Relaxed structures: I41/amd HfSiO4(100) on Imma Zn2SnO4(001) [spinel (100)]

1 cell of HfSiO4(100) on 1 of Zn2SnO4(001), with [001] along [100]; the film is strained by +0.4% and −4.9% in the plane and +0.9% along its normal. The learned potential PET-MAD placed the film on the substrate, for up to three pairs of terminations. DFT then relaxed up to 6 Å on each side of the interface, with the rest of the substrate held and the rest of the film rigid, and the same atoms of each slab alone.

The strained slab of I41/amd HfSiO4(100) alone (12 Hf, 48 O and 12 Si atoms), relaxed in r2SCAN+rVV10:
72
Lattice="5.9844 0 0 0 6.236 0 0 0 32" pbc="T T F"
O 3.258 1.565 6.537
O 2.228 4.681 6.537
O 0.887 0.43 7.588
Si 2.072 1.564 7.594
O 0.887 2.697 7.59
O 4.599 3.548 7.59
Si 3.414 4.682 7.594
O 4.599 5.816 7.588
Hf 4.953 1.564 7.793
Hf 0.533 4.682 7.793
O 3.004 1.564 8.962
O 2.482 4.683 8.962
O 5.379 1.564 9.812
O 0.107 4.682 9.813
O 1.552 0.396 11.039
Si 0.445 1.564 11.041
Hf 3.434 1.564 11.026
O 1.552 2.732 11.039
O 3.935 3.514 11.039
Hf 2.052 4.682 11.026
Si 5.041 4.682 11.042
O 3.935 5.85 11.04
O 5.398 1.565 12.264
O 0.089 4.682 12.264
O 3.081 1.563 13.118
O 2.406 4.683 13.118
O 0.921 0.41 14.346
Si 2.042 1.564 14.345
Hf 5.018 1.564 14.346
O 0.923 2.72 14.345
O 4.564 3.526 14.345
Hf 0.469 4.682 14.345
Si 3.445 4.683 14.345
O 4.565 5.838 14.346
O 3.081 1.564 15.573
O 2.406 4.683 15.573
O 5.398 1.565 16.427
O 0.089 4.681 16.427
O 1.572 0.408 17.654
Si 0.453 1.565 17.654
Hf 3.462 1.564 17.654
O 1.573 2.72 17.655
O 3.914 3.528 17.655
Hf 2.026 4.682 17.654
Si 5.034 4.682 17.654
O 3.915 5.838 17.654
O 5.398 1.565 18.882
O 0.089 4.682 18.882
O 3.081 1.563 19.736
O 2.406 4.683 19.736
O 0.941 0.398 20.959
Si 2.048 1.563 20.957
Hf 5.044 1.565 20.979
O 0.942 2.729 20.956
O 4.544 3.517 20.957
Hf 0.443 4.682 20.979
Si 3.438 4.682 20.958
O 4.544 5.848 20.959
O 3.096 1.565 22.186
O 2.389 4.68 22.186
O 5.472 1.566 23.039
O 0.015 4.679 23.04
Hf 3.53 1.563 24.204
Hf 1.954 4.681 24.204
O 1.605 0.43 24.414
Si 0.421 1.563 24.408
O 1.603 2.699 24.418
O 3.881 3.547 24.418
Si 5.064 4.68 24.407
O 3.882 5.815 24.411
O 5.225 1.564 25.468
O 0.259 4.684 25.467

The interface (12 Hf, 96 O, 12 Si, 12 Sn and 24 Zn atoms), relaxed in r2SCAN+rVV10:
156
Lattice="5.9844 0 0 0 6.236 0 0 0 60.48" pbc="T T F"
Zn 2.978 4.676 7.655
O 5.98 0.123 7.904
O 5.983 2.992 7.905
Zn 1.309 1.557 8.047
Zn 4.669 1.558 8.04
O 2.989 0.202 8.094
O 2.989 2.913 8.092
Zn 5.981 4.676 8.77
O 1.63 4.675 10.13
O 4.353 4.677 10.133
Sn 2.992 0.018 10.204
O 1.607 1.558 10.206
O 4.376 1.558 10.207
Sn 2.992 3.098 10.203
Zn 0.001 1.558 11.404
O 2.992 3.232 12.236
O 2.992 6.123 12.236
Zn 1.496 4.677 12.331
Zn 4.488 4.677 12.331
O 0 3.224 12.457
O 0 6.13 12.457
Zn 2.992 1.559 13.274
Sn 0 0 14.495
O 1.399 1.559 14.501
O 4.585 1.559 14.501
Sn 0 3.118 14.495
O 1.399 4.677 14.49
O 4.585 4.677 14.49
Zn 2.992 4.677 15.717
O 0 0.106 16.534
O 0 3.013 16.534
Zn 1.496 1.559 16.66
Zn 4.488 1.559 16.66
O 2.992 0.106 16.787
O 2.992 3.013 16.787
Zn 0 4.677 17.603
Sn 2.992 0 18.825
O 1.593 1.559 18.82
O 4.391 1.559 18.82
Sn 2.992 3.118 18.825
O 1.593 4.677 18.831
O 4.391 4.677 18.831
Zn 0 1.559 20.047
O 2.992 3.224 20.863
O 2.992 6.13 20.863
Zn 1.496 4.677 20.99
Zn 4.488 4.677 20.99
O 0 3.224 21.117
O 0 6.13 21.117
Zn 2.992 1.559 21.933
O 1.399 4.677 23.149
O 4.585 4.677 23.149
Sn 0 0 23.155
O 1.399 1.559 23.161
O 4.585 1.559 23.161
Sn 0 3.118 23.155
Zn 2.992 4.677 24.377
O 0 0.106 25.193
O 0 3.013 25.193
Zn 1.496 1.559 25.32
Zn 4.488 1.559 25.32
O 2.992 0.106 25.447
O 2.992 3.013 25.447
Zn 0 4.677 26.263
O 1.603 1.556 27.455
O 4.381 1.562 27.455
Sn 2.986 3.12 27.481
O 1.6 4.681 27.492
O 4.384 4.673 27.492
Sn 2.997 6.234 27.481
Zn 0 1.559 28.629
O 2.987 3.21 29.524
O 2.997 6.145 29.524
O 0.021 3.215 29.688
Zn 1.522 4.699 29.667
Zn 4.463 4.656 29.665
O 5.964 6.14 29.689
Zn 2.991 1.56 30.62
Sn 5.944 0.008 31.698
Sn 0.037 3.111 31.697
O 4.648 4.643 31.814
O 1.334 4.712 31.818
O 1.372 1.533 31.865
O 4.61 1.586 31.862
O 5.546 0.013 33.929
O 0.424 3.108 33.928
Si 0.695 0.003 35.044
O 1.848 1.145 35.047
O 4.12 1.977 35.041
Si 5.274 3.119 35.041
O 4.124 4.264 35.034
O 1.845 5.094 35.039
Hf 3.736 0.001 35.117
Hf 2.233 3.121 35.115
O 5.686 0 36.338
O 0.28 3.123 36.337
O 3.337 0 37.158
O 2.632 3.123 37.157
Si 2.291 0.002 38.39
Hf 5.275 0.002 38.392
O 1.183 1.169 38.394
O 4.784 1.954 38.394
Hf 0.692 3.121 38.391
Si 3.676 3.121 38.39
O 4.785 4.287 38.397
O 1.182 5.072 38.397
O 3.321 0.002 39.619
O 2.646 3.121 39.619
O 5.638 0.004 40.473
O 0.329 3.119 40.473
Si 0.693 0.003 41.701
Hf 3.702 0.003 41.701
O 1.813 1.158 41.701
O 4.154 1.966 41.701
Hf 2.266 3.121 41.701
Si 5.274 3.121 41.7
O 4.155 4.276 41.7
O 1.812 5.083 41.7
O 5.638 0.003 42.928
O 0.329 3.12 42.928
O 3.321 0.001 43.782
O 2.646 3.122 43.782
Si 2.282 0.003 45.009
Hf 5.258 0.003 45.01
O 1.163 1.158 45.009
O 4.804 1.965 45.009
Hf 0.71 3.121 45.009
Si 3.686 3.121 45.01
O 4.805 4.276 45.01
O 1.162 5.084 45.01
O 3.321 0.002 46.237
O 2.646 3.121 46.237
O 5.638 0.004 47.091
O 0.329 3.119 47.091
Si 0.686 0.003 48.313
Hf 3.675 0.003 48.334
O 1.792 1.169 48.314
O 4.174 1.955 48.314
Hf 2.292 3.121 48.334
Si 5.28 3.12 48.312
O 4.174 4.286 48.311
O 1.793 5.073 48.312
O 5.621 0.001 49.541
O 0.344 3.122 49.541
O 3.248 0 50.395
O 2.72 3.122 50.394
Hf 5.187 0.002 51.559
Hf 0.778 3.12 51.559
Si 2.312 0.001 51.762
O 1.13 1.135 51.767
O 4.837 1.986 51.769
Si 3.653 3.12 51.763
O 4.836 4.255 51.773
O 1.129 5.104 51.773
O 3.491 0.005 52.822
O 2.474 3.12 52.823
